Relaxed crystal structures

SnH4 (I4/mmm), relaxed in rev-vdW-DF2:
{"group": "I4/mmm", "cell": {"a": 3.907, "c": 7.601}, "sites": [["Sn", "2a", 0, 0, 0], ["H", "4c", 0, 0.5, 0], ["H", "4e", 0, 0, 0.229]]}

SnH4 (I4/mmm), relaxed in rev-vdW-DF2:
{"group": "I4/mmm", "cell": {"a": 3.95, "c": 5.828}, "sites": [["Sn", "2a", 0, 0, 0], ["H", "4d", 0, 0.5, 0.25], ["H", "4e", 0, 0, 0.4345]]}

SnH4 (Fd-3m), relaxed in rev-vdW-DF2:
{"group": "Fd-3m", "origin": 2, "cell": {"a": 7.723}, "sites": [["Sn", "8a", 0.125, 0.125, 0.125], ["H", "32e", 0.472, 0.472, 0.472]]}

SnH4 (I41/a), relaxed in rev-vdW-DF2:
{"group": "I4_1/a", "origin": 1, "cell": {"a": 4.53, "c": 16.576}, "sites": [["Sn", "4a", 0, 0, 0], ["H", "16f", 0.2313, 0.2079, 0.0597]]}

SnH4 (I-42m), relaxed in rev-vdW-DF2:
{"group": "I-42m", "cell": {"a": 4.642, "c": 7.566}, "sites": [["Sn", "2a", 0, 0, 0], ["H", "8i", 0.2149, 0.2149, 0.1302]]}

SnH4 (I-43m), relaxed in rev-vdW-DF2:
{"group": "I-43m", "cell": {"a": 5.562}, "sites": [["Sn", "2a", 0, 0, 0], ["H", "8c", 0.1786, 0.1786, 0.1786]]}

SnH4 (C2/c), relaxed in r2SCAN:
{"group": "C2/c", "cell": {"a": 9.108, "b": 4.598, "c": 9.165, "beta": 121.09}, "sites": [["Sn", "4e", 0, 0.0465, 0.25], ["H", "8f", 0.0446, 0.262, 0.42], ["H", "8f", 0.1731, 0.1683, 0.8013]]}

SnH4 (P-3m1), relaxed in rev-vdW-DF2:
{"group": "P-3m1", "cell": {"a": 3.159, "c": 10.299}, "sites": [["Sn", "1a", 0, 0, 0], ["H", "2d", "1/3", "2/3", 0.3303], ["H", "2d", "1/3", "2/3", 0.4035]]}
